Relaxed structures from a DFT study of Ge on Si's site next to N on Si's site in Si (Fd-3m)

They can include metastable forms and reference structures, such as a clean host or a free molecule. Learned potentials proposed many of the starting structures, and made any amorphous part.

A periodic cell (GeNSi254, charge +1), relaxed in r2SCAN:
256
Lattice="-10.8885 10.8885 10.8885 10.8885 -10.8885 10.8885 10.8885 10.8885 -10.8885" pbc="T T T"
Si 10.887 8.166 -8.167
Si 9.531 6.806 -6.8
Si 6.815 9.527 -6.795
Si 9.522 12.252 -6.808
Si 5.446 5.445 -5.444
Si 10.894 5.452 -5.434
Si 8.184 8.168 -5.426
Si 9.532 4.091 -4.078
Si 6.81 6.806 -4.079
Si 12.258 6.817 -4.07
Si 9.555 9.531 -4.055
Si 6.802 12.252 -4.087
Si 14.973 4.122 -4.047
Si 5.445 2.728 -2.72
Si 10.894 2.735 -2.716
Si 8.176 5.452 -2.716
Si 13.615 5.506 -2.662
Si 5.443 8.166 -2.723
Si 10.934 8.172 -2.675
Si 8.164 10.89 -2.723
Si 5.443 13.623 -2.735
Si 4.084 1.363 -1.361
Si 9.532 1.37 -1.36
Si 14.972 1.362 -1.362
Si 6.81 4.092 -1.359
Si 12.259 4.1 -1.351
Si 17.697 4.077 -1.374
Si 4.081 6.793 -1.376
Si 9.54 6.817 -1.352
Si 6.803 9.528 -1.361
Si 4.081 12.257 -1.369
Si 4.078 17.694 -1.359
Si 5.448 0.008 0.002
Si 10.887 0.002 -0.001
Si 2.72 2.723 -0.002
Si 8.188 2.748 0.001
Si 13.611 2.723 0.001
Si 19.053 2.721 -0.006
Si 5.443 5.446 -0.001
Si 16.329 5.433 -0.016
Si 10.948 5.506 0.005
Si 2.723 8.162 -0.008
Si 8.166 8.17 0.002
Si -0.002 10.887 0.001
Si 5.442 10.892 -0.003
Si 2.72 13.612 -0.001
Si 2.714 19.05 0.002
Si 4.083 -1.361 1.36
Si 9.526 -1.36 1.361
Si 14.971 -1.36 1.362
Si 20.415 -1.361 1.36
Si 1.353 1.369 1.359
Si 6.817 1.376 1.36
Si 12.247 1.362 1.362
Si 17.693 1.359 1.357
Si 4.083 4.084 1.36
Si 9.562 4.122 1.364
Si 14.971 4.084 1.362
Si 1.362 6.805 1.357
Si 6.804 6.806 1.363
Si 12.332 6.898 1.382
Si -1.363 9.527 1.362
Si 4.082 9.527 1.362
Si 9.53 9.53 1.359
Si 6.803 12.25 1.36
Si 1.36 12.251 1.362
Si 4.081 14.972 1.361
Si 1.346 17.681 1.36
Si 10.887 -2.722 2.723
Si 16.337 -2.72 2.727
Si 2.718 0.004 2.72
Si 8.164 0.001 2.722
Si 13.602 -0.002 2.727
Si 19.053 0 2.721
Si -0.013 2.735 2.722
Si 5.444 2.723 2.722
Si 10.882 2.72 2.724
Si 16.329 2.719 2.719
Si 2.722 5.445 2.721
Si 8.165 5.445 2.724
Si 13.594 5.433 2.719
Si 0.003 8.17 2.719
Si 5.442 8.162 2.727
Si 10.882 8.164 2.725
Si -2.712 10.905 2.719
Si 2.723 10.896 2.727
Si 8.166 10.886 2.719
Si 0.002 13.617 2.724
Si 5.443 13.612 2.723
Si -2.723 16.333 2.724
Si 2.721 16.335 2.722
Si 4.084 -4.082 4.082
Si 14.972 -4.082 4.082
Si 1.36 -1.36 4.082
Si 6.804 -1.362 4.082
Si 12.234 -1.36 4.096
Si 4.082 1.361 4.082
Si 9.518 1.36 4.089
Si 14.967 1.359 4.083
Si 1.358 4.088 4.081
Si 6.804 4.079 4.088
Si 12.235 4.077 4.087
Si 17.686 4.085 4.076
Si -1.363 6.812 4.076
Si 4.083 6.795 4.093
Si 9.522 6.802 4.087
Si 14.91 6.819 4.07
Si 1.362 9.532 4.083
Si 6.804 9.526 4.082
Si -1.355 12.263 4.087
Si 4.081 12.264 4.096
Si -4.08 14.976 4.087
Si 1.362 14.98 4.089
Si 5.446 -5.444 5.444
Si 2.724 -2.719 5.444
Si 8.165 -2.724 5.444
Si 13.609 -2.722 5.442
Si -0.002 0.002 5.442
Si 5.44 -0.002 5.444
Si 16.331 0 5.444
Si -2.726 2.726 5.441
Si 2.72 2.724 5.442
Si 13.604 2.721 5.443
Si -0.004 5.447 5.441
Si 10.879 5.44 5.448
Si -2.749 8.159 5.418
Si 2.722 8.167 5.444
Si 8.165 8.164 5.444
Si 0 10.895 5.443
Si 5.443 10.889 5.442
Si -2.719 13.619 5.448
Si 10.862 -0.001 5.467
Si 8.158 2.716 5.454
Si 5.442 5.426 5.462
Si 13.594 8.169 5.456
Si -5.448 10.905 5.456
Si 2.723 13.636 5.467
Si 6.808 -4.087 6.801
Si 12.25 -4.089 6.797
Si 4.08 -1.358 6.808
Si 9.488 -1.363 6.841
Si 14.97 -1.361 6.805
Si 1.352 1.369 6.797
Si 6.793 1.352 6.819
Si 12.24 1.36 6.81
Si -1.367 4.089 6.8
Si 4.079 4.055 6.834
Si 9.519 4.078 6.811
Si 14.962 4.102 6.787
Si -4.091 6.812 6.804
Si 1.358 6.808 6.801
Si 6.804 6.8 6.81
Si 12.235 6.802 6.812
Si -6.806 9.527 6.804
Si -1.38 9.536 6.787
Si 4.083 9.529 6.805
Si 9.562 9.525 6.767
Si 6.81 12.248 6.797
Si -4.08 12.263 6.812
Si 1.361 12.259 6.81
Si 13.611 -5.466 8.141
Si 8.188 10.887 8.141
Si 8.17 -5.448 8.158
Si 5.446 -2.725 8.161
Si 10.89 -2.723 8.16
Si 2.712 0.01 8.157
Si 8.104 -0.005 8.226
Si 13.608 0.001 8.165
Si -0.006 2.728 8.161
Si 5.438 2.676 8.213
Si 10.875 2.716 8.173
Si -2.726 5.447 8.163
Si 2.72 5.446 8.165
Si 8.158 5.434 8.173
Si 13.604 5.445 8.167
Si -5.448 8.17 8.17
Si -0.013 8.167 8.154
Si 5.444 8.167 8.165
Si 10.882 8.165 8.169
Si -8.166 10.887 8.166
Si -2.724 10.895 8.167
Si 2.72 10.89 8.165
Si 5.445 13.608 8.16
Si 12.25 -6.81 9.518
Si 9.533 -4.087 9.514
Si 12.248 -1.362 9.526
Si -1.37 1.369 9.52
Si 9.51 1.351 9.537
Si -4.087 4.087 9.525
Si 1.352 4.092 9.52
Si 6.793 4.07 9.537
Si 12.24 4.078 9.528
Si -1.366 6.808 9.525
Si 4.082 6.807 9.527
Si 9.518 6.8 9.529
Si -4.084 9.532 9.529
Si 1.353 9.529 9.52
Si 6.817 9.529 9.513
Si 12.247 9.526 9.527
Si 4.104 -3.99 9.61
Si 6.712 -1.382 9.61
Si 1.421 -1.331 9.588
Si 4.052 1.301 9.588
Si 10.887 -10.887 10.887
Si 10.889 -5.443 10.883
Si 8.177 -2.719 10.873
Si -0.01 0.01 10.879
Si -2.725 2.724 10.887
Si 2.712 2.731 10.879
Si 8.104 2.662 10.894
Si -5.446 5.445 10.889
Si -0.002 5.446 10.887
Si 5.44 5.444 10.891
Si 10.862 5.422 10.89
Si -2.724 8.167 10.889
Si 2.718 8.168 10.885
Si 8.164 8.166 10.888
Si 5.448 10.887 10.881
Si 2.907 -2.486 11.075
Si 5.208 -0.186 11.075
Si 9.508 -6.787 12.241
Si 6.791 -4.07 12.189
N 4 -1.278 12.167
Si 1.421 1.301 12.219
Si -1.333 4.055 12.246
Si 4.08 4.08 12.247
Si -4.074 6.795 12.25
Si 1.36 6.807 12.249
Si 6.712 1.278 12.271
Si 9.488 4.048 12.252
Si 6.803 6.806 12.251
Si 2.907 -0.186 13.375
Ge 5.357 -2.636 13.524
Si 8.139 -5.418 13.618
Si 0.046 2.676 13.605
Si 5.446 2.728 13.613
Si -2.705 5.426 13.609
Si 2.724 5.444 13.607
Si -5.44 8.162 13.609
Si 1.443 -1.382 14.879
Si 4.104 1.278 14.879
Si 6.791 -1.3 14.959
Si -1.348 1.352 14.961
Si -4.079 4.079 14.971
Si 1.37 4.07 14.961
Si -1.358 6.8 14.971
Si 5.451 -5.418 16.306
Si 0.059 -0.005 16.271
Si -2.713 2.716 16.325
Si 2.727 2.662 16.271
Si 0.006 5.434 16.325
Si 1.37 1.351 17.677
Si 4.085 4.048 17.656
Si -1.357 4.078 17.686
Si 0.006 2.716 19.042
Si -1.357 1.36 20.407

A periodic cell (GeNSi254, net moment 1 μB), relaxed in r2SCAN:
256
Lattice="-10.8885 10.8885 10.8885 10.8885 -10.8885 10.8885 10.8885 10.8885 -10.8885" pbc="T T T"
Si 8.167 10.886 -8.163
Si 9.531 6.802 -6.8
Si 14.967 6.806 -6.808
Si 6.822 9.524 -6.789
Si 5.45 5.442 -5.443
Si 10.893 5.451 -5.433
Si 8.196 8.168 -5.416
Si 5.447 10.889 -5.444
Si 4.086 4.1 -4.066
Si 9.531 4.086 -4.08
Si 14.973 4.091 -4.075
Si 6.816 6.805 -4.078
Si 12.258 6.813 -4.067
Si 4.086 9.528 -4.083
Si 6.807 12.254 -4.087
Si 9.574 9.527 -4.038
Si 5.441 13.638 -2.753
Si 5.45 2.723 -2.724
Si 10.893 2.733 -2.714
Si 2.723 5.456 -2.71
Si 8.184 5.453 -2.712
Si 13.618 5.46 -2.706
Si 5.448 8.167 -2.721
Si 2.723 10.891 -2.724
Si 8.171 10.892 -2.722
Si 10.967 8.181 -2.644
Si 4.088 1.361 -1.362
Si 9.531 1.366 -1.363
Si 14.967 1.358 -1.359
Si 1.366 4.081 -1.357
Si 6.816 4.088 -1.361
Si 12.259 4.099 -1.352
Si 17.707 4.062 -1.374
Si 4.086 6.813 -1.352
Si 1.363 9.531 -1.36
Si 6.81 9.529 -1.361
Si 4.085 12.266 -1.378
Si 4.08 17.694 -1.367
Si 9.552 6.818 -1.347
Si 5.453 0.006 0
Si 16.326 -0.002 0.006
Si 2.726 2.719 0.001
Si 8.196 2.75 0.003
Si 13.612 2.724 0.002
Si 19.058 2.713 0.003
Si 0.007 5.44 0.002
Si 5.449 5.445 0.001
Si 10.967 5.522 0.015
Si 2.723 8.172 0.006
Si 8.174 8.171 0.006
Si -0.003 10.886 0.002
Si 5.443 10.895 -0.009
Si 2.72 13.61 -0.004
Si 2.715 19.045 0
Si 0.001 21.771 0.001
Si 4.078 -1.357 1.358
Si 14.966 -1.365 1.366
Si 1.357 1.364 1.361
Si 6.821 1.377 1.359
Si 12.249 1.362 1.361
Si 17.691 1.358 1.365
Si 4.086 4.083 1.362
Si 9.574 4.128 1.361
Si 14.978 4.088 1.355
Si 1.363 6.806 1.365
Si 6.81 6.805 1.363
Si 12.38 6.917 1.372
Si 4.085 9.531 1.366
Si 9.537 9.531 1.365
Si 1.359 12.249 1.361
Si 6.806 12.25 1.356
Si 4.081 14.971 1.357
Si 1.344 17.676 1.359
Si -1.362 20.412 1.362
Si 5.437 -2.716 2.721
Si 16.341 -2.723 2.729
Si 2.718 0.003 2.722
Si 8.168 0.003 2.721
Si 13.607 0 2.725
Si -0.006 2.727 2.723
Si 5.447 2.721 2.724
Si 10.889 2.726 2.724
Si 16.33 2.724 2.72
Si 2.723 5.442 2.725
Si 8.171 5.444 2.726
Si 13.611 5.445 2.721
Si -0.004 8.168 2.72
Si 5.443 8.157 2.729
Si 10.902 8.171 2.725
Si 2.721 10.891 2.725
Si 8.165 10.887 2.721
Si -0.005 13.609 2.724
Si 5.442 13.608 2.717
Si -2.723 16.327 2.726
Si 2.719 16.331 2.721
Si -0.001 19.051 2.724
Si 14.976 -4.085 4.084
Si 1.36 -1.361 4.084
Si 6.803 -1.358 4.081
Si 12.245 -1.361 4.087
Si -1.365 1.364 4.086
Si 4.082 1.361 4.084
Si 9.524 1.363 4.087
Si 14.971 1.362 4.083
Si 1.357 4.086 4.086
Si 6.807 4.079 4.088
Si 12.249 4.084 4.083
Si -1.378 6.813 4.074
Si 4.085 6.788 4.1
Si 9.534 6.803 4.079
Si 1.359 9.527 4.083
Si 6.806 9.522 4.084
Si 12.202 9.523 4.13
Si -1.363 12.249 4.083
Si 4.082 12.253 4.087
Si 9.515 12.253 4.087
Si 1.358 14.975 4.087
Si 6.801 14.97 4.077
Si 10.886 -5.436 5.446
Si 2.723 -2.72 5.447
Si 8.17 -2.72 5.436
Si 13.615 -2.722 5.442
Si 0.001 0.001 5.449
Si 5.441 -0.002 5.447
Si 10.882 0.001 5.45
Si -2.73 2.733 5.439
Si 2.72 2.72 5.449
Si 13.608 2.726 5.443
Si 10.886 5.44 5.446
Si -0.012 5.451 5.439
Si -2.801 8.181 5.365
Si 2.72 8.162 5.444
Si 8.167 8.159 5.446
Si -0.005 10.89 5.443
Si 5.442 10.883 5.442
Si -2.719 13.611 5.446
Si 2.72 13.616 5.45
Si 8.157 13.612 5.446
Si 5.441 16.328 5.436
Si 8.158 2.716 5.456
Si 5.441 5.413 5.473
Si 10.86 10.903 5.471
Si 6.818 -4.097 6.784
Si 12.255 -4.08 6.804
Si 4.089 -1.368 6.81
Si 9.518 -1.363 6.814
Si 1.361 1.36 6.807
Si 6.796 1.351 6.821
Si 12.245 1.363 6.809
Si -1.365 4.086 6.801
Si 9.523 4.079 6.809
Si 14.971 4.128 6.758
Si -4.097 6.818 6.78
Si 1.355 6.802 6.801
Si 6.804 6.794 6.811
Si 12.253 6.804 6.798
Si -1.407 9.527 6.758
Si 4.081 9.523 6.806
Si 9.51 9.524 6.822
Si -4.083 12.245 6.798
Si 6.8 12.243 6.804
Si 1.358 12.253 6.809
Si 4.083 4.035 6.851
Si 5.466 -2.745 8.145
Si -2.732 5.453 8.148
Si -0.029 8.168 8.136
Si 10.886 -8.165 8.175
Si 8.173 -5.452 8.159
Si 10.896 -2.72 8.162
Si 2.723 -0.002 8.167
Si 8.15 -0.009 8.182
Si 5.429 2.642 8.245
Si -0.002 2.723 8.163
Si 10.876 2.716 8.174
Si 2.718 5.439 8.167
Si 8.156 5.426 8.176
Si 13.606 5.444 8.161
Si -5.45 8.171 8.158
Si 5.442 8.161 8.168
Si 10.886 8.16 8.165
Si -8.166 10.887 8.167
Si -2.723 10.892 8.161
Si 2.718 10.887 8.165
Si 8.153 10.887 8.178
Si 5.441 13.602 8.162
Si 4.117 -4.075 9.536
Si 9.548 -4.097 9.514
Si 6.796 -1.396 9.536
Si -1.354 1.357 9.526
Si 9.511 1.351 9.536
Si -4.084 4.088 9.516
Si 1.364 4.075 9.526
Si 6.791 4.057 9.541
Si 12.244 4.079 9.525
Si -1.367 6.805 9.516
Si 4.08 6.799 9.528
Si 9.521 6.794 9.528
Si -4.084 9.529 9.522
Si 1.344 9.524 9.511
Si 6.796 9.523 9.536
Si 12.248 9.522 9.526
Si 9.528 12.243 9.531
Si 1.491 -1.351 9.639
Si 4.072 1.23 9.639
Si 5.466 -5.466 10.866
Si 8.187 -2.745 10.866
Si 0.014 0.002 10.894
Si 8.087 2.642 10.903
Si -2.721 2.723 10.882
Si 2.719 2.707 10.894
Si -5.446 5.445 10.883
Si -0.002 5.442 10.882
Si 5.438 5.435 10.894
Si 10.86 5.413 10.891
Si -2.724 8.167 10.883
Si 2.715 8.166 10.88
Si 8.164 8.161 10.89
Si -0.001 10.89 10.885
Si 3.058 -2.58 11.032
Si 5.301 -0.337 11.032
N 4.419 -1.698 11.913
Si 9.518 -6.798 12.248
Si 6.796 -4.075 12.215
Si 9.522 -1.368 12.243
Si 1.313 1.407 12.246
Si 9.481 4.035 12.249
Si -1.379 4.1 12.246
Si -4.093 6.813 12.245
Si 1.36 6.804 12.244
Si -1.362 9.528 12.246
Si 6.693 1.23 12.26
Si 4.078 4.072 12.254
Si 6.804 6.799 12.252
Si 5.301 -2.58 13.274
Si 8.15 -5.429 13.602
Si 8.165 -0.002 13.609
Si -0.028 2.749 13.625
Si 5.438 2.707 13.614
Si 2.723 5.444 13.609
Si -2.735 5.456 13.609
Si 0.001 8.167 13.606
Ge 2.64 0.08 13.691
Si 4.072 -3.972 14.841
Si 6.693 -1.351 14.841
Si 6.796 -6.79 14.962
Si 4.086 1.407 15.018
Si 1.356 4.094 14.976
Si 6.806 4.075 14.968
Si -1.361 6.809 14.966
Si 5.429 -5.366 16.253
Si 2.719 -2.717 16.318
Si 5.438 0.002 16.318
Si 2.707 2.749 16.36
Si 4.078 -1.357 17.683
Si 1.356 1.365 17.706
Si -1.357 4.078 17.689

A periodic cell (GeNSi254, charge -1), relaxed in r2SCAN:
256
Lattice="-10.8885 10.8885 10.8885 10.8885 -10.8885 10.8885 10.8885 10.8885 -10.8885" pbc="T T T"
Si 8.169 10.886 -8.163
Si 9.527 6.799 -6.801
Si 14.967 6.807 -6.808
Si 6.822 9.523 -6.788
Si 10.893 5.452 -5.432
Si 8.197 8.168 -5.414
Si 5.449 10.891 -5.443
Si 4.079 4.1 -4.066
Si 9.528 4.085 -4.082
Si 14.974 4.083 -4.083
Si 6.815 6.803 -4.079
Si 12.258 6.814 -4.065
Si 4.088 9.528 -4.083
Si 6.811 12.253 -4.084
Si 9.577 9.525 -4.033
Si 5.442 13.641 -2.754
Si 10.893 2.734 -2.714
Si 13.621 5.449 -2.717
Si 2.727 5.459 -2.708
Si 8.186 5.455 -2.711
Si 5.451 8.168 -2.72
Si 2.724 10.892 -2.725
Si 8.178 10.894 -2.715
Si 10.975 8.186 -2.635
Si 9.527 1.365 -1.367
Si 14.967 1.358 -1.36
Si 1.368 4.081 -1.358
Si 6.815 4.088 -1.363
Si 12.258 4.101 -1.353
Si 17.709 4.057 -1.376
Si 1.364 9.532 -1.36
Si 6.814 9.529 -1.359
Si 4.087 12.267 -1.378
Si 4.087 6.817 -1.35
Si 9.555 6.82 -1.346
Si 5.453 0.007 -0.003
Si 16.324 -0.002 0.008
Si 2.729 2.718 -0.001
Si 13.612 2.726 0.002
Si 19.061 2.71 0.002
Si 8.197 2.753 0.002
Si 0.011 5.438 0.002
Si 5.451 5.447 0.001
Si 10.975 5.531 0.02
Si 2.724 8.174 0.008
Si 8.181 8.176 0.01
Si 5.446 10.896 -0.009
Si 2.72 13.612 -0.005
Si 2.714 19.046 -0.003
Si 0.004 21.77 -0.001
Si 4.078 -1.356 1.356
Si 14.966 -1.366 1.366
Si 1.36 1.362 1.36
Si 6.822 1.378 1.357
Si 12.248 1.363 1.36
Si 17.692 1.358 1.366
Si 4.088 4.083 1.361
Si 9.577 4.133 1.359
Si 14.979 4.091 1.353
Si 1.364 6.807 1.366
Si 6.814 6.807 1.363
Si 12.388 6.932 1.372
Si 4.087 9.532 1.366
Si 9.552 9.533 1.367
Si 6.811 12.248 1.356
Si 1.359 12.25 1.36
Si 4.082 14.971 1.356
Si 1.344 17.676 1.357
Si -1.361 20.411 1.361
Si 5.436 -2.714 2.72
Si 16.341 -2.725 2.73
Si 2.72 0.002 2.723
Si 8.169 0.003 2.72
Si 13.608 0.001 2.724
Si -0.001 2.722 2.724
Si 5.449 2.723 2.724
Si 10.891 2.73 2.723
Si 16.331 2.726 2.72
Si 2.724 5.442 2.726
Si 8.178 5.451 2.728
Si 13.614 5.452 2.718
Si -0.005 8.168 2.72
Si 5.446 8.157 2.73
Si 10.926 8.196 2.742
Si 2.721 10.89 2.724
Si 8.174 10.888 2.721
Si -0.008 13.608 2.723
Si 5.445 13.607 2.715
Si -2.729 16.321 2.728
Si 2.718 16.33 2.72
Si -0.001 19.049 2.724
Si 1.36 -1.362 4.085
Si 6.803 -1.357 4.08
Si 12.249 -1.362 4.084
Si -1.364 1.364 4.087
Si 4.084 1.362 4.085
Si 9.525 1.365 4.086
Si 14.972 1.363 4.084
Si 1.358 4.085 4.087
Si 6.811 4.083 4.087
Si 12.252 4.091 4.08
Si -1.38 6.814 4.074
Si 4.087 6.788 4.1
Si 9.546 6.816 4.074
Si 1.359 9.526 4.084
Si 6.811 9.522 4.082
Si -1.369 12.247 4.08
Si 4.084 12.25 4.084
Si 1.356 14.974 4.086
Si 6.802 14.97 4.075
Si 10.888 -5.437 5.444
Si 2.724 -2.72 5.449
Si 8.173 -2.72 5.432
Si 13.617 -2.723 5.44
Si 5.442 -0.002 5.449
Si 10.888 0.001 5.445
Si -2.73 2.734 5.44
Si 13.609 2.73 5.442
Si 10.888 5.446 5.444
Si -0.012 5.452 5.44
Si -2.809 8.186 5.358
Si 2.72 8.161 5.445
Si 8.172 8.161 5.447
Si -0.008 10.89 5.442
Si 5.445 10.881 5.44
Si -2.725 13.611 5.444
Si 2.72 13.611 5.445
Si 8.158 13.611 5.444
Si -5.439 16.327 5.447
Si 5.442 16.326 5.432
Si 0.002 0.001 5.452
Si 2.721 2.719 5.452
Si 8.158 2.718 5.456
Si 5.442 5.413 5.475
Si 10.864 10.896 5.469
Si 6.82 -4.098 6.779
Si 12.257 -4.08 6.804
Si 4.091 -1.369 6.813
Si 9.527 -1.364 6.806
Si 1.364 1.358 6.813
Si 6.796 1.352 6.823
Si 12.247 1.365 6.808
Si -1.363 4.085 6.804
Si 9.525 4.082 6.807
Si 14.973 4.133 6.755
Si -4.099 6.82 6.777
Si 1.357 6.799 6.805
Si 6.807 6.795 6.81
Si 12.258 6.816 6.786
Si -1.411 9.525 6.755
Si 4.082 9.523 6.805
Si 9.51 9.531 6.823
Si -4.094 12.24 6.786
Si 6.802 12.242 6.804
Si 1.356 12.252 6.808
Si 4.085 4.033 6.855
Si 5.471 -2.749 8.141
Si -2.733 5.455 8.146
Si -0.031 8.168 8.135
Si 10.888 -8.166 8.174
Si 8.175 -5.453 8.158
Si 10.9 -2.72 8.16
Si 2.726 -0.004 8.175
Si 8.161 -0.011 8.172
Si 0 2.722 8.169
Si 10.876 2.718 8.174
Si 2.716 5.432 8.173
Si 8.155 5.424 8.177
Si 13.604 5.451 8.155
Si -5.454 8.176 8.151
Si 5.442 8.159 8.169
Si 10.886 8.161 8.16
Si -2.729 10.894 8.155
Si 2.718 10.886 8.164
Si 8.152 10.883 8.181
Si -5.439 13.613 8.16
Si 5.442 13.599 8.16
Si 5.424 2.635 8.253
Si 4.12 -4.09 9.52
Si 9.553 -4.098 9.512
Si 6.812 -1.398 9.52
Si -1.342 1.352 9.538
Si 9.509 1.352 9.536
Si -4.081 4.088 9.517
Si 1.37 4.064 9.538
Si 6.79 4.055 9.543
Si 12.245 4.083 9.521
Si -6.807 6.807 9.518
Si -1.366 6.803 9.517
Si 4.081 6.796 9.529
Si 9.523 6.795 9.525
Si -4.085 9.529 9.518
Si 1.344 9.523 9.51
Si 6.794 9.523 9.539
Si 12.25 9.522 9.521
Si -6.801 12.248 9.521
Si 9.529 12.242 9.53
Si 1.5 -1.351 9.655
Si 4.072 1.222 9.655
Si 5.471 -5.47 10.861
Si 8.191 -2.749 10.861
Si 0.038 0.02 10.918
Si 10.884 -0.002 10.89
Si 8.079 2.636 10.908
Si -2.717 2.725 10.883
Si 2.701 2.684 10.918
Si -5.446 5.447 10.881
Si -0.003 5.438 10.883
Si 5.434 5.429 10.898
Si 10.858 5.413 10.89
Si -2.725 8.168 10.881
Si 2.714 8.164 10.88
Si 8.164 8.159 10.89
Si -0.001 10.891 10.883
Si 3.082 -2.597 11.013
Si 5.319 -0.361 11.014
N 4.542 -1.821 11.79
Si 9.527 -6.805 12.247
Si 6.812 -4.09 12.213
Si 9.52 -1.369 12.242
Si 9.477 4.033 12.248
Si -4.095 6.817 12.246
Si 1.362 6.799 12.244
Si -1.361 9.528 12.245
Si 6.678 1.222 12.26
Si 1.345 1.376 12.321
Si -1.379 4.1 12.253
Si 4.077 4.058 12.255
Si 6.803 6.796 12.251
Si 5.319 -2.597 13.25
Ge 2.795 -0.073 13.538
Si 8.161 -5.439 13.599
Si 8.158 -0.004 13.607
Si -0.025 2.747 13.618
Si 5.414 2.684 13.631
Si 2.723 5.436 13.61
Si -2.737 5.459 13.605
Si 0.004 8.165 13.603
Si 4.072 -3.956 14.833
Si 6.678 -1.351 14.833
Si 6.796 -6.787 14.963
Si 1.345 -1.289 14.987
Si -1.368 1.369 14.979
Si 4.011 1.376 14.987
Si 1.353 4.09 14.979
Si 6.794 4.064 14.963
Si -1.36 6.808 14.964
Si 4.088 6.799 14.97
Si 5.424 -5.357 16.246
Si 2.701 -2.692 16.295
Si 5.414 0.02 16.295
Si 2.714 2.747 16.357
Si 4.077 -1.356 17.669
Si 1.353 1.369 17.701
Si -1.357 4.078 17.689
Si 2.723 -0.001 19.047
